Relaxed crystal structures

PrPd2In (P63/mmc), relaxed in r2SCAN+rVV10:
{"group": "P6_3/mmc", "cell": {"a": 4.615, "c": 9.211}, "sites": [["Pr", "2c", "1/3", "2/3", 0.25], ["In", "2a", 0, 0, 0], ["Pd", "4f", "1/3", "2/3", 0.5805]]}

Pd2In3 (P-3m1), relaxed in r2SCAN+rVV10:
{"group": "P-3m1", "cell": {"a": 4.538, "c": 5.516}, "sites": [["Pd", "2d", "1/3", "2/3", 0.1494], ["In", "1a", 0, 0, 0], ["In", "2d", "1/3", "2/3", 0.6443]]}

PrPd2In7 (I4/mmm), relaxed in r2SCAN+rVV10:
{"group": "I4/mmm", "cell": {"a": 4.609, "c": 21.717}, "sites": [["Pr", "2b", 0, 0, 0.5], ["Pd", "4e", 0, 0, 0.3259], ["In", "2a", 0, 0, 0], ["In", "4d", 0, 0.5, 0.25], ["In", "8g", 0, 0.5, 0.1081]]}

PdIn (P6/mmm), relaxed in r2SCAN+rVV10:
{"group": "P6/mmm", "cell": {"a": 5.576, "c": 4.464}, "sites": [["Pd", "3f", 0.5, 0, 0], ["In", "1a", 0, 0, 0], ["In", "2d", "1/3", "2/3", 0.5]]}

PrPdIn (P-62m), relaxed in r2SCAN+rVV10:
{"group": "P-62m", "cell": {"a": 7.715, "c": 4.056}, "sites": [["Pr", "3f", 0.5861, 0, 0], ["In", "3g", 0.2484, 0, 0.5], ["Pd", "1a", 0, 0, 0], ["Pd", "2d", "1/3", "2/3", 0.5]]}

PrPd6In6 (P6/mmm), relaxed in r2SCAN+rVV10:
{"group": "P6/mmm", "cell": {"a": 5.618, "c": 9.061}, "sites": [["Pr", "1a", 0, 0, 0], ["Pd", "6i", 0.5, 0, 0.2489], ["In", "2c", "1/3", "2/3", 0], ["In", "2d", "1/3", "2/3", 0.5], ["In", "2e", 0, 0, 0.3431]]}

PdIn2 (I4/mcm), relaxed in r2SCAN+rVV10:
{"group": "I4/mcm", "cell": {"a": 6.536, "c": 5.661}, "sites": [["Pd", "4a", 0, 0, 0.25], ["In", "8h", 0.1661, 0.6661, 0]]}
